Relaxed structures from a DFT study of these cases:
- a 2-atom Mo cluster on TiN(111), with a full layer of O in the places of the next N, and H on one O in three
- a single Mo adatom on TiN(111), with a full layer of O in the places of the next N, and H on one O in three
- a 3-atom Mo cluster on TiN(111), with a full layer of O in the places of the next N, and H on one O in three
- a 4-atom Mo cluster on TiN(111), with a full layer of O in the places of the next N, and H on one O in three
- a 5-atom Mo cluster on TiN(111), with a full layer of O in the places of the next N, and H on one O in three
- a 6-atom Mo cluster on TiN(111), with a full layer of O in the places of the next N, and H on one O in three

They can include metastable forms and reference structures, such as a clean host or a free molecule. Learned potentials proposed many of the starting structures, and made any amorphous part.

A slab (H4Mo3N36O24Ti48, net moment 0.8 μB), relaxed in r2SCAN+rVV10 with the first 48 atoms held:
115
Lattice="10.3475 0 0 -5.1737 8.9612 0 0 0 28.8" pbc="T T F"
O 4.307 1.491 2
O 9.481 1.491 2
O 1.72 2.984 2
O 6.894 2.984 2
O -0.866 4.478 2
O 4.307 4.478 2
O 1.72 5.971 2
O 6.894 5.971 2
O -0.866 7.465 2
O 4.307 7.465 2
O -3.454 8.958 2
O 1.72 8.958 2
Ti 0.858 1.491 2.95
Ti 6.032 1.491 2.95
Ti 3.445 2.984 2.95
Ti 8.618 2.984 2.95
Ti 0.858 4.478 2.95
Ti 6.032 4.478 2.95
Ti -1.729 5.971 2.95
Ti 3.445 5.971 2.95
Ti 0.858 7.465 2.95
Ti 6.031 7.465 2.95
Ti -1.729 8.958 2.95
Ti 3.445 8.958 2.95
N 2.583 1.491 4.17
N 7.756 1.491 4.17
N -0.004 2.984 4.17
N 5.17 2.984 4.17
N 2.583 4.478 4.17
N 7.756 4.478 4.17
N -0.004 5.971 4.17
N 5.17 5.971 4.17
N -2.591 7.465 4.17
N 2.583 7.465 4.17
N -0.004 8.958 4.17
N 5.17 8.958 4.17
Ti 4.307 1.491 5.389
Ti 9.481 1.491 5.389
Ti 1.72 2.984 5.389
Ti 6.894 2.984 5.389
Ti -0.866 4.478 5.389
Ti 4.307 4.478 5.389
Ti 1.72 5.971 5.389
Ti 6.894 5.971 5.389
Ti -0.866 7.465 5.389
Ti 4.307 7.465 5.389
Ti -3.454 8.958 5.389
Ti 1.72 8.958 5.389
N 0.853 1.498 6.616
N 6.031 1.49 6.61
N 3.443 2.984 6.613
N 8.622 2.986 6.618
N 0.855 4.473 6.62
N 6.033 4.478 6.611
N -1.724 5.975 6.62
N 3.444 5.971 6.614
N -4.312 7.468 6.614
N 0.859 7.46 6.62
N -1.73 8.957 6.614
N 3.442 8.954 6.618
Ti -0.003 0.004 7.838
Ti 7.758 1.489 7.835
Ti 5.169 2.986 7.844
Ti -2.589 4.488 7.829
Ti 2.578 4.485 7.842
Ti 5.174 5.975 7.837
Ti 0.003 8.958 7.834
Ti 2.573 1.489 7.851
Ti -0.015 2.989 7.875
Ti 0 5.957 7.871
Ti -2.589 7.462 7.858
Ti 2.583 7.451 7.855
N 4.321 1.482 9.045
N 6.89 2.974 9.045
N 4.301 4.476 9.041
N 1.73 -0.001 9.06
N -0.859 1.497 9.076
N 1.718 2.988 9.081
N -0.858 4.465 9.089
N -3.442 5.982 9.066
N 1.715 5.982 9.075
N -0.884 7.452 9.083
N 4.292 7.481 9.064
N 1.722 8.949 9.078
Ti 3.44 2.949 10.217
Ti 8.55 2.979 10.236
Ti 6.038 4.498 10.169
Ti 3.445 5.932 10.203
Ti 5.982 7.519 10.207
Ti 3.477 0.064 10.254
Ti 8.644 0.087 10.27
Ti 0.906 1.427 10.267
Ti 6.028 1.443 10.277
Ti 0.911 4.532 10.271
Ti -1.706 5.881 10.273
Ti 0.767 7.452 10.264
O 10.338 0.001 11.286
O 2.593 1.499 11.288
O 7.735 1.505 11.3
O 5.213 2.966 11.307
O -0.008 5.96 11.291
O 5.166 6.055 11.286
O -0.006 8.954 11.272
O -0.009 2.979 11.402
O 2.651 4.449 11.425
O 7.67 4.411 11.414
O -2.59 7.461 11.395
O 2.573 7.462 11.387
H 2.561 7.364 12.349
H -0.039 2.97 12.364
H -2.542 7.473 12.358
Mo 6.285 3.764 13.003
Mo 3.807 4.085 13.165
Mo 5.135 5.753 13.308
H 5.037 3.026 14.199

A slab (H4Mo3N36O24Ti48, net moment 0.7 μB), relaxed in RPBE with the first 48 atoms held:
115
Lattice="10.3475 0 0 -5.1737 8.9612 0 0 0 28.8" pbc="T T F"
O 4.307 1.491 2
O 9.481 1.491 2
O 1.72 2.984 2
O 6.894 2.984 2
O -0.866 4.478 2
O 4.307 4.478 2
O 1.72 5.971 2
O 6.894 5.971 2
O -0.866 7.465 2
O 4.307 7.465 2
O -3.454 8.958 2
O 1.72 8.958 2
Ti 0.858 1.491 2.95
Ti 6.032 1.491 2.95
Ti 3.445 2.984 2.95
Ti 8.619 2.984 2.95
Ti 0.858 4.478 2.95
Ti 6.032 4.478 2.95
Ti -1.729 5.971 2.95
Ti 3.445 5.971 2.95
Ti 0.858 7.465 2.95
Ti 6.031 7.465 2.95
Ti -1.729 8.958 2.95
Ti 3.445 8.958 2.95
N 2.583 1.491 4.17
N 7.756 1.491 4.17
N -0.004 2.984 4.17
N 5.17 2.984 4.17
N 2.583 4.478 4.17
N 7.756 4.478 4.17
N -0.004 5.971 4.17
N 5.17 5.971 4.17
N -2.591 7.465 4.17
N 2.583 7.465 4.17
N -0.004 8.958 4.17
N 5.17 8.958 4.17
Ti 4.307 1.491 5.389
Ti 9.481 1.491 5.389
Ti 1.72 2.984 5.389
Ti 6.894 2.984 5.389
Ti -0.866 4.478 5.389
Ti 4.307 4.478 5.389
Ti 1.72 5.971 5.389
Ti 6.894 5.971 5.389
Ti -0.866 7.465 5.389
Ti 4.307 7.465 5.389
Ti -3.454 8.958 5.389
Ti 1.72 8.958 5.389
N 0.859 1.493 6.65
N 6.031 1.492 6.648
N 3.446 2.984 6.648
N 8.622 2.982 6.648
N 0.854 4.477 6.649
N 6.03 4.474 6.645
N -1.73 5.975 6.648
N 3.441 5.973 6.648
N 0.859 7.467 6.65
N 6.036 7.465 6.648
N -1.729 8.958 6.649
N 3.447 8.954 6.649
Ti 5.168 0.001 7.901
Ti 2.586 1.491 7.901
Ti 7.756 1.483 7.897
Ti -0.001 2.982 7.909
Ti 5.166 2.979 7.91
Ti 2.577 4.473 7.897
Ti 7.756 4.478 7.89
Ti -0.005 5.976 7.901
Ti 5.17 5.971 7.89
Ti -2.588 7.47 7.912
Ti 2.579 7.467 7.909
Ti -5.174 8.96 7.901
N -0.862 1.498 9.144
N 4.312 1.499 9.141
N 1.704 2.986 9.146
N 6.886 2.989 9.131
N -0.862 4.469 9.147
N 4.315 4.473 9.131
N -3.446 5.984 9.143
N 1.725 5.979 9.144
N -0.874 7.46 9.144
N 4.297 7.464 9.147
N -3.454 8.95 9.144
N 1.73 8.945 9.146
Ti 3.465 0.032 10.295
Ti 0.872 1.427 10.332
Ti 6.083 1.449 10.299
Ti 3.384 3.008 10.299
Ti 8.537 2.979 10.339
Ti 6.075 4.553 10.338
Ti 3.481 5.897 10.339
Ti 0.796 7.445 10.332
Ti 8.661 0.066 10.355
Ti 0.897 4.548 10.355
Ti -1.692 5.901 10.355
Ti 5.952 7.462 10.355
O 7.745 1.484 11.421
O 2.582 4.465 11.421
O 7.754 4.474 11.396
O -0.006 5.967 11.406
O 5.168 5.967 11.396
O 5.167 8.955 11.406
O 2.576 1.5 11.524
O -0.02 2.987 11.529
O 5.183 3.007 11.506
O -2.59 7.467 11.502
O 2.593 7.453 11.529
O 0.007 8.957 11.524
H -0.115 2.999 12.493
H 5.209 3.052 12.489
H 2.651 7.376 12.493
H -2.519 7.59 12.477
Mo 5.121 0.57 13.531
Mo 3.103 1.735 13.532
Mo -1.767 8.891 14.772

A slab (H4Mo3N36O24Ti48, net moment 0.7 μB), relaxed in PBEsol with the first 48 atoms held:
115
Lattice="10.3475 0 0 -5.1737 8.9612 0 0 0 28.8" pbc="T T F"
O 4.307 1.491 2
O 9.481 1.491 2
O 1.72 2.984 2
O 6.894 2.984 2
O -0.866 4.478 2
O 4.307 4.478 2
O 1.72 5.971 2
O 6.894 5.971 2
O -0.866 7.465 2
O 4.307 7.465 2
O -3.454 8.958 2
O 1.72 8.958 2
Ti 0.858 1.491 2.95
Ti 6.032 1.491 2.95
Ti 3.445 2.984 2.95
Ti 8.619 2.984 2.95
Ti 0.858 4.478 2.95
Ti 6.032 4.478 2.95
Ti -1.729 5.971 2.95
Ti 3.445 5.971 2.95
Ti 0.858 7.465 2.95
Ti 6.031 7.465 2.95
Ti -1.729 8.958 2.95
Ti 3.445 8.958 2.95
N 2.583 1.491 4.17
N 7.756 1.491 4.17
N -0.004 2.984 4.17
N 5.17 2.984 4.17
N 2.583 4.478 4.17
N 7.756 4.478 4.17
N -0.004 5.971 4.17
N 5.17 5.971 4.17
N -2.591 7.465 4.17
N 2.583 7.465 4.17
N -0.004 8.958 4.17
N 5.17 8.958 4.17
Ti 4.307 1.491 5.389
Ti 9.481 1.491 5.389
Ti 1.72 2.984 5.389
Ti 6.894 2.984 5.389
Ti -0.866 4.478 5.389
Ti 4.307 4.478 5.389
Ti 1.72 5.971 5.389
Ti 6.894 5.971 5.389
Ti -0.866 7.465 5.389
Ti 4.307 7.465 5.389
Ti -3.454 8.958 5.389
Ti 1.72 8.958 5.389
N 0.858 1.493 6.604
N 6.031 1.492 6.602
N 3.447 2.984 6.602
N 8.622 2.983 6.603
N 0.853 4.476 6.604
N 6.03 4.475 6.6
N -1.731 5.974 6.604
N 3.442 5.974 6.603
N 0.86 7.466 6.604
N 6.035 7.464 6.604
N -1.73 8.957 6.603
N 3.446 8.953 6.604
Ti 2.584 1.49 7.821
Ti 7.757 1.484 7.819
Ti -0.003 2.982 7.841
Ti 5.168 2.981 7.841
Ti 2.577 4.475 7.819
Ti 7.755 4.478 7.816
Ti -0.004 5.975 7.823
Ti 5.171 5.971 7.815
Ti -2.589 7.468 7.843
Ti 2.58 7.465 7.841
Ti -0.005 8.959 7.821
Ti 5.173 8.96 7.823
N -0.866 1.499 9.037
N 4.312 1.498 9.028
N 1.703 2.986 9.036
N 6.888 2.993 9.024
N -0.863 4.47 9.043
N 4.318 4.477 9.024
N -3.446 5.984 9.041
N 1.727 5.976 9.037
N -0.873 7.457 9.035
N 4.299 7.464 9.043
N -3.457 8.948 9.035
N 1.731 8.944 9.036
Ti 3.462 0.026 10.147
Ti 8.659 0.068 10.22
Ti 0.864 1.424 10.19
Ti 6.087 1.454 10.155
Ti 3.385 3.014 10.155
Ti 8.532 2.978 10.207
Ti 0.899 4.548 10.22
Ti 6.075 4.553 10.209
Ti -1.691 5.903 10.227
Ti 3.483 5.893 10.207
Ti 0.797 7.436 10.19
Ti 5.954 7.463 10.227
O 7.755 4.474 11.233
O -0.003 5.967 11.242
O 5.167 5.968 11.233
O 5.165 8.957 11.242
O 2.57 1.501 11.326
O 7.738 1.48 11.262
O -0.016 2.984 11.346
O 5.179 3.001 11.331
O 2.583 4.457 11.262
O -2.582 7.48 11.335
O 2.588 7.455 11.346
O 0.011 8.953 11.326
H -0.091 2.982 12.316
H 5.184 3.008 12.33
H 2.624 7.389 12.316
H -2.479 7.658 12.314
Mo 5.155 0.647 13.241
Mo 3.153 1.803 13.241
Mo -1.732 8.952 14.434

A slab (H4Mo3N36O24Ti48, net moment 0.7 μB), relaxed in RPBE with the first 48 atoms held:
115
Lattice="10.3475 0 0 -5.1737 8.9612 0 0 0 28.8" pbc="T T F"
O 4.307 1.491 2
O 9.481 1.491 2
O 1.72 2.984 2
O 6.894 2.984 2
O -0.866 4.478 2
O 4.307 4.478 2
O 1.72 5.971 2
O 6.894 5.971 2
O -0.866 7.465 2
O 4.307 7.465 2
O -3.454 8.958 2
O 1.72 8.958 2
Ti 0.858 1.491 2.95
Ti 6.032 1.491 2.95
Ti 3.445 2.984 2.95
Ti 8.619 2.984 2.95
Ti 0.858 4.478 2.95
Ti 6.032 4.478 2.95
Ti -1.729 5.971 2.95
Ti 3.445 5.971 2.95
Ti 0.858 7.465 2.95
Ti 6.031 7.465 2.95
Ti -1.729 8.958 2.95
Ti 3.445 8.958 2.95
N 2.583 1.491 4.17
N 7.756 1.491 4.17
N -0.004 2.984 4.17
N 5.17 2.984 4.17
N 2.583 4.478 4.17
N 7.756 4.478 4.17
N -0.004 5.971 4.17
N 5.17 5.971 4.17
N -2.591 7.465 4.17
N 2.583 7.465 4.17
N -0.004 8.958 4.17
N 5.17 8.958 4.17
Ti 4.307 1.491 5.389
Ti 9.481 1.491 5.389
Ti 1.72 2.984 5.389
Ti 6.894 2.984 5.389
Ti -0.866 4.478 5.389
Ti 4.307 4.478 5.389
Ti 1.72 5.971 5.389
Ti 6.894 5.971 5.389
Ti -0.866 7.465 5.389
Ti 4.307 7.465 5.389
Ti -3.454 8.958 5.389
Ti 1.72 8.958 5.389
N 0.854 1.49 6.649
N 6.032 1.495 6.647
N 3.446 2.981 6.647
N 8.62 2.988 6.647
N 0.859 4.473 6.647
N 6.027 4.478 6.649
N -1.73 5.975 6.647
N 3.444 5.971 6.65
N 0.865 7.465 6.647
N -1.73 8.954 6.647
N 3.445 8.958 6.65
N 6.034 7.465 6.651
Ti 2.579 1.485 7.894
Ti 7.761 1.495 7.9
Ti -0.008 2.981 7.91
Ti 5.166 2.987 7.91
Ti 2.587 4.473 7.9
Ti 7.752 4.483 7.894
Ti -0.003 5.971 7.887
Ti 5.169 5.977 7.902
Ti -2.593 7.465 7.912
Ti 2.596 7.465 7.917
Ti -0.003 8.958 7.887
Ti 5.169 8.952 7.903
N -0.865 1.505 9.146
N 4.313 1.501 9.141
N 1.709 2.987 9.138
N 6.883 2.982 9.138
N -0.86 4.467 9.141
N 4.309 4.463 9.146
N -3.449 5.978 9.143
N 1.724 5.981 9.14
N -0.872 7.465 9.14
N 1.724 8.948 9.14
N -3.449 8.951 9.143
N 4.3 7.465 9.152
Ti 3.488 0.069 10.331
Ti 8.634 0.065 10.325
Ti 6.074 1.419 10.344
Ti 0.902 1.458 10.315
Ti 0.901 4.549 10.344
Ti 6.076 4.51 10.315
Ti -1.686 5.899 10.331
Ti 3.46 5.903 10.326
Ti 5.977 7.465 10.301
Ti 3.358 2.976 10.351
Ti 8.532 2.993 10.351
Ti 0.777 7.465 10.352
O 2.574 1.475 11.424
O 7.752 1.499 11.4
O 2.578 4.47 11.4
O 7.748 4.493 11.424
O -0.004 5.97 11.396
O -0.004 8.959 11.396
O 10.331 0.025 11.523
O -0.011 3.001 11.524
O 5.163 2.967 11.524
O 5.157 5.945 11.524
O -2.54 7.464 11.519
O 2.586 7.465 11.497
H 5.147 2.885 12.489
H -0.029 3.082 12.489
H -2.429 7.463 12.493
H 2.701 7.463 12.472
Mo 5.659 6.307 13.52
Mo -4.681 8.631 13.516
Mo 4.277 7.474 14.789

A slab (H4Mo3N36O24Ti48, net moment 0.7 μB), relaxed in PBEsol with the first 48 atoms held:
115
Lattice="10.3475 0 0 -5.1737 8.9612 0 0 0 28.8" pbc="T T F"
O 4.307 1.491 2
O 9.481 1.491 2
O 1.72 2.984 2
O 6.894 2.984 2
O -0.866 4.478 2
O 4.307 4.478 2
O 1.72 5.971 2
O 6.894 5.971 2
O -0.866 7.465 2
O 4.307 7.465 2
O -3.454 8.958 2
O 1.72 8.958 2
Ti 0.858 1.491 2.95
Ti 6.032 1.491 2.95
Ti 3.445 2.984 2.95
Ti 8.619 2.984 2.95
Ti 0.858 4.478 2.95
Ti 6.032 4.478 2.95
Ti -1.729 5.971 2.95
Ti 3.445 5.971 2.95
Ti 0.858 7.465 2.95
Ti 6.031 7.465 2.95
Ti -1.729 8.958 2.95
Ti 3.445 8.958 2.95
N 2.583 1.491 4.17
N 7.756 1.491 4.17
N -0.004 2.984 4.17
N 5.17 2.984 4.17
N 2.583 4.478 4.17
N 7.756 4.478 4.17
N -0.004 5.971 4.17
N 5.17 5.971 4.17
N -2.591 7.465 4.17
N 2.583 7.465 4.17
N -0.004 8.958 4.17
N 5.17 8.958 4.17
Ti 4.307 1.491 5.389
Ti 9.481 1.491 5.389
Ti 1.72 2.984 5.389
Ti 6.894 2.984 5.389
Ti -0.866 4.478 5.389
Ti 4.307 4.478 5.389
Ti 1.72 5.971 5.389
Ti 6.894 5.971 5.389
Ti -0.866 7.465 5.389
Ti 4.307 7.465 5.389
Ti -3.454 8.958 5.389
Ti 1.72 8.958 5.389
N 0.853 1.491 6.604
N 6.032 1.495 6.601
N 3.447 2.982 6.602
N 8.621 2.987 6.602
N 0.858 4.473 6.601
N 6.027 4.478 6.604
N -1.729 5.976 6.602
N 3.444 5.971 6.605
N 0.866 7.465 6.603
N 6.035 7.465 6.605
N -1.729 8.954 6.602
N 3.444 8.958 6.605
Ti 2.579 1.486 7.816
Ti 7.758 1.496 7.823
Ti -0.008 2.983 7.843
Ti 5.167 2.986 7.842
Ti 2.584 4.472 7.822
Ti 7.753 4.483 7.816
Ti -0.002 5.97 7.812
Ti 5.169 5.978 7.824
Ti -2.591 7.465 7.842
Ti 2.595 7.465 7.847
Ti -0.002 8.96 7.812
Ti 5.169 8.952 7.824
N -0.869 1.506 9.037
N 4.314 1.503 9.035
N 1.71 2.991 9.028
N 6.884 2.977 9.028
N -0.86 4.466 9.035
N 4.305 4.463 9.036
N -3.447 5.978 9.034
N 1.723 5.982 9.035
N -0.869 7.465 9.035
N 4.299 7.465 9.044
N 1.723 8.948 9.035
N -3.447 8.952 9.034
Ti 3.491 0.075 10.196
Ti 8.631 0.07 10.192
Ti 6.076 1.418 10.212
Ti 0.905 1.466 10.169
Ti 3.354 2.973 10.215
Ti 8.528 2.995 10.215
Ti 6.079 4.502 10.168
Ti 0.902 4.55 10.211
Ti -1.683 5.894 10.196
Ti 3.457 5.899 10.191
Ti 0.777 7.465 10.222
Ti 5.979 7.465 10.164
O 5.17 -0.001 11.231
O 7.751 1.5 11.237
O 2.577 4.468 11.237
O -0.003 5.969 11.231
O -0.023 0.044 11.329
O 2.564 1.464 11.274
O -0.011 2.996 11.339
O 5.162 2.973 11.339
O 7.737 4.505 11.275
O 5.152 5.923 11.326
O -2.517 7.465 11.33
O 2.599 7.465 11.333
H 5.143 2.932 12.31
H -0.029 3.038 12.31
H -2.457 7.467 12.331
H 2.736 7.466 12.309
Mo 5.918 6.301 13.165
Mo -4.438 8.618 13.169
Mo 4.612 7.453 14.49

A slab (H4Mo4N36O24Ti48, net moment 1.9 μB), relaxed in r2SCAN+rVV10 with the first 48 atoms held:
116
Lattice="10.3475 0 0 -5.1737 8.9612 0 0 0 28.8" pbc="T T F"
O 4.307 1.491 2
O 9.481 1.491 2
O 1.72 2.984 2
O 6.894 2.984 2
O -0.866 4.478 2
O 4.307 4.478 2
O 1.72 5.971 2
O 6.894 5.971 2
O -0.866 7.465 2
O 4.307 7.465 2
O -3.454 8.958 2
O 1.72 8.958 2
Ti 0.858 1.491 2.95
Ti 6.032 1.491 2.95
Ti 3.445 2.984 2.95
Ti 8.618 2.984 2.95
Ti 0.858 4.478 2.95
Ti 6.032 4.478 2.95
Ti -1.729 5.971 2.95
Ti 3.445 5.971 2.95
Ti 0.858 7.465 2.95
Ti 6.031 7.465 2.95
Ti -1.729 8.958 2.95
Ti 3.445 8.958 2.95
N 2.583 1.491 4.17
N 7.756 1.491 4.17
N -0.004 2.984 4.17
N 5.17 2.984 4.17
N 2.583 4.478 4.17
N 7.756 4.478 4.17
N -0.004 5.971 4.17
N 5.17 5.971 4.17
N -2.591 7.465 4.17
N 2.583 7.465 4.17
N -0.004 8.958 4.17
N 5.17 8.958 4.17
Ti 4.307 1.491 5.389
Ti 9.481 1.491 5.389
Ti 1.72 2.984 5.389
Ti 6.894 2.984 5.389
Ti -0.866 4.478 5.389
Ti 4.307 4.478 5.389
Ti 1.72 5.971 5.389
Ti 6.894 5.971 5.389
Ti -0.866 7.465 5.389
Ti 4.307 7.465 5.389
Ti -3.454 8.958 5.389
Ti 1.72 8.958 5.389
N 8.62 0.002 6.618
N 0.865 1.496 6.621
N 6.033 1.493 6.621
N -1.723 2.983 6.618
N 3.451 2.985 6.622
N 0.853 4.471 6.613
N 6.026 4.473 6.619
N -1.737 5.969 6.617
N 3.441 5.974 6.614
N 0.856 7.467 6.613
N 6.034 7.468 6.614
N -1.732 8.958 6.617
Ti 2.573 4.477 7.844
Ti -0.004 5.969 7.833
Ti 5.17 5.977 7.83
Ti 2.58 7.47 7.848
Ti 0.001 0.008 7.855
Ti 5.156 0.005 7.853
Ti 2.601 1.496 7.866
Ti 7.758 1.503 7.853
Ti -0.006 2.978 7.866
Ti 5.172 2.973 7.873
Ti 7.741 4.462 7.858
Ti -2.592 7.468 7.852
N 1.725 5.965 9.04
N -0.858 1.505 9.08
N 4.316 1.502 9.089
N 1.716 2.984 9.082
N 6.88 2.982 9.086
N -0.861 4.464 9.075
N 4.313 4.475 9.065
N -3.45 5.982 9.067
N -0.882 7.451 9.056
N 4.301 7.472 9.053
N -3.454 8.948 9.071
N 1.723 8.96 9.069
Ti 3.457 0.03 10.206
Ti 8.688 0.04 10.236
Ti 0.884 1.432 10.249
Ti 6.079 1.408 10.193
Ti 3.462 5.935 10.206
Ti 0.809 7.4 10.19
Ti 3.385 3.005 10.251
Ti 8.552 2.992 10.251
Ti 6.09 4.55 10.252
Ti 0.904 4.554 10.262
Ti -1.688 5.902 10.251
Ti 5.939 7.467 10.26
O 0.005 -0.001 11.301
O 2.571 4.507 11.287
O 7.757 4.482 11.289
O -0.011 5.98 11.301
O 5.149 6.004 11.276
O -0.001 8.866 11.287
O 2.596 1.487 11.419
O 7.763 1.472 11.407
O -0.002 2.996 11.404
O -2.607 7.444 11.393
O 2.582 7.457 11.38
O 4.971 3.47 11.727
H 4.531 4.301 12.016
H 2.627 7.389 12.343
H -0.003 3.059 12.365
H -2.646 7.414 12.359
Mo 7.015 1.257 13.343
Mo -0.007 8.823 13.345
Mo 3.312 1.225 13.377
Mo 5.161 2.51 13.668

A slab (H4Mo4N36O24Ti48), relaxed in r2SCAN+rVV10 with the first 48 atoms held:
116
Lattice="10.3475 0 0 -5.1737 8.9612 0 0 0 28.8" pbc="T T F"
O 4.307 1.491 2
O 9.481 1.491 2
O 1.72 2.984 2
O 6.894 2.984 2
O -0.866 4.478 2
O 4.307 4.478 2
O 1.72 5.971 2
O 6.894 5.971 2
O -0.866 7.465 2
O 4.307 7.465 2
O -3.454 8.958 2
O 1.72 8.958 2
Ti 0.858 1.491 2.95
Ti 6.032 1.491 2.95
Ti 3.445 2.984 2.95
Ti 8.618 2.984 2.95
Ti 0.858 4.478 2.95
Ti 6.032 4.478 2.95
Ti -1.729 5.971 2.95
Ti 3.445 5.971 2.95
Ti 0.858 7.465 2.95
Ti 6.031 7.465 2.95
Ti -1.729 8.958 2.95
Ti 3.445 8.958 2.95
N 2.583 1.491 4.17
N 7.756 1.491 4.17
N -0.004 2.984 4.17
N 5.17 2.984 4.17
N 2.583 4.478 4.17
N 7.756 4.478 4.17
N -0.004 5.971 4.17
N 5.17 5.971 4.17
N -2.591 7.465 4.17
N 2.583 7.465 4.17
N -0.004 8.958 4.17
N 5.17 8.958 4.17
Ti 4.307 1.491 5.389
Ti 9.481 1.491 5.389
Ti 1.72 2.984 5.389
Ti 6.894 2.984 5.389
Ti -0.866 4.478 5.389
Ti 4.307 4.478 5.389
Ti 1.72 5.971 5.389
Ti 6.894 5.971 5.389
Ti -0.866 7.465 5.389
Ti 4.307 7.465 5.389
Ti -3.454 8.958 5.389
Ti 1.72 8.958 5.389
N 3.444 0.001 6.61
N 0.854 1.491 6.62
N 6.039 1.496 6.617
N -1.723 2.987 6.619
N 3.447 2.988 6.615
N 0.855 4.473 6.622
N 6.028 4.481 6.613
N -1.729 5.976 6.614
N 3.438 5.97 6.623
N 0.869 7.464 6.613
N 6.026 7.466 6.619
N 3.442 8.951 6.62
Ti 2.582 1.509 7.845
Ti 5.171 2.99 7.847
Ti 7.749 4.481 7.829
Ti -2.594 7.469 7.846
Ti -0.003 8.955 7.826
Ti 10.329 0.004 7.85
Ti 7.78 1.494 7.863
Ti 0.003 2.975 7.872
Ti 2.569 4.467 7.861
Ti 0.003 5.981 7.85
Ti 5.156 5.973 7.863
Ti 2.589 7.459 7.874
N 4.33 1.497 9.048
N -0.86 7.454 9.036
N -0.857 1.501 9.086
N 1.703 2.983 9.085
N 6.88 2.988 9.067
N -0.867 4.474 9.066
N 4.318 4.476 9.07
N 1.725 5.974 9.087
N 6.892 5.982 9.057
N 4.288 7.463 9.088
N 1.732 8.947 9.08
N -3.459 8.957 9.062
Ti 0.9 1.404 10.192
Ti 3.416 2.998 10.191
Ti 8.525 2.969 10.242
Ti -1.706 5.943 10.217
Ti 5.962 7.429 10.244
Ti -1.646 8.957 10.173
Ti 8.659 0.06 10.265
Ti 6.074 1.422 10.257
Ti 0.879 4.541 10.257
Ti 6.077 4.559 10.267
Ti 3.48 5.915 10.261
Ti 0.77 7.467 10.264
O 2.668 1.445 11.246
O 5.157 0.013 11.3
O 7.75 1.494 11.284
O 7.741 4.51 11.274
O -0.022 5.997 11.282
O 5.163 5.964 11.305
O 5.191 2.987 11.375
O -2.584 7.471 11.367
O 2.572 7.467 11.41
O -5.141 8.958 11.434
O 2.569 4.414 11.45
O -0.334 3.402 11.711
H -0.853 4.186 12.006
H 5.082 3.038 12.343
H -2.635 7.543 12.337
H 2.511 7.502 12.37
Mo 2.767 1.463 13.268
Mo 0.622 0.54 13.373
Mo 2.522 3.739 13.426
Mo 0.459 2.786 13.583

A slab (H4Mo4N36O24Ti48, net moment 1.7 μB), relaxed in r2SCAN+rVV10 with the first 48 atoms held:
116
Lattice="10.3475 0 0 -5.1737 8.9612 0 0 0 28.8" pbc="T T F"
O 4.307 1.491 2
O 9.481 1.491 2
O 1.72 2.984 2
O 6.894 2.984 2
O -0.866 4.478 2
O 4.307 4.478 2
O 1.72 5.971 2
O 6.894 5.971 2
O -0.866 7.465 2
O 4.307 7.465 2
O -3.454 8.958 2
O 1.72 8.958 2
Ti 0.858 1.491 2.95
Ti 6.032 1.491 2.95
Ti 3.445 2.984 2.95
Ti 8.618 2.984 2.95
Ti 0.858 4.478 2.95
Ti 6.032 4.478 2.95
Ti -1.729 5.971 2.95
Ti 3.445 5.971 2.95
Ti 0.858 7.465 2.95
Ti 6.031 7.465 2.95
Ti -1.729 8.958 2.95
Ti 3.445 8.958 2.95
N 2.583 1.491 4.17
N 7.756 1.491 4.17
N -0.004 2.984 4.17
N 5.17 2.984 4.17
N 2.583 4.478 4.17
N 7.756 4.478 4.17
N -0.004 5.971 4.17
N 5.17 5.971 4.17
N -2.591 7.465 4.17
N 2.583 7.465 4.17
N -0.004 8.958 4.17
N 5.17 8.958 4.17
Ti 4.307 1.491 5.389
Ti 9.481 1.491 5.389
Ti 1.72 2.984 5.389
Ti 6.894 2.984 5.389
Ti -0.866 4.478 5.389
Ti 4.307 4.478 5.389
Ti 1.72 5.971 5.389
Ti 6.894 5.971 5.389
Ti -0.866 7.465 5.389
Ti 4.307 7.465 5.389
Ti -3.454 8.958 5.389
Ti 1.72 8.958 5.389
N 3.44 -0.001 6.618
N 0.855 1.495 6.621
N 6.032 1.494 6.614
N -1.719 2.986 6.615
N 3.443 2.98 6.621
N 0.857 4.471 6.62
N 6.031 4.474 6.613
N -1.728 5.976 6.617
N 3.442 5.971 6.614
N 0.86 7.466 6.614
N 6.032 7.465 6.617
N 3.445 8.957 6.618
Ti 2.587 4.479 7.84
Ti 7.757 4.474 7.829
Ti 0.003 5.967 7.847
Ti 5.167 5.968 7.841
Ti -5.172 8.96 7.84
Ti -0.007 8.958 7.828
Ti 2.568 1.49 7.871
Ti 7.763 1.5 7.85
Ti 0.001 2.981 7.885
Ti 5.163 2.988 7.861
Ti -2.593 7.47 7.859
Ti 2.585 7.461 7.861
N -0.855 1.503 9.082
N 4.311 1.502 9.075
N 1.706 2.986 9.092
N 6.894 2.969 9.052
N -0.861 4.468 9.078
N 4.307 4.457 9.065
N -3.439 5.978 9.057
N 1.712 5.978 9.059
N -0.883 7.469 9.071
N 4.303 7.471 9.057
N 1.719 8.949 9.059
N -3.443 8.96 9.071
Ti 8.633 0.067 10.229
Ti 6.1 4.483 10.181
Ti 3.446 5.923 10.173
Ti 5.993 7.497 10.193
Ti 3.481 0.076 10.259
Ti 0.886 1.424 10.272
Ti 6.076 1.418 10.251
Ti 3.369 2.976 10.258
Ti 8.535 2.991 10.263
Ti 0.893 4.546 10.257
Ti -1.684 5.899 10.258
Ti 0.769 7.468 10.25
O 2.579 1.489 11.307
O 7.754 1.493 11.283
O 7.736 4.497 11.31
O 5.208 5.945 11.257
O -0.006 5.981 11.287
O 2.56 7.476 11.291
O -0.004 8.96 11.275
O -0.014 2.993 11.408
O 5.179 2.977 11.392
O -2.58 7.465 11.395
O 2.602 4.522 11.46
O 5.128 8.915 11.462
H 2.639 7.417 12.289
H 5.199 2.917 12.357
H -0.065 3.023 12.368
H -2.532 7.512 12.36
Mo 5.32 5.889 13.238
Mo 4.972 8.161 13.446
Mo 3.176 5.027 13.451
Mo 3.205 7.082 14.474
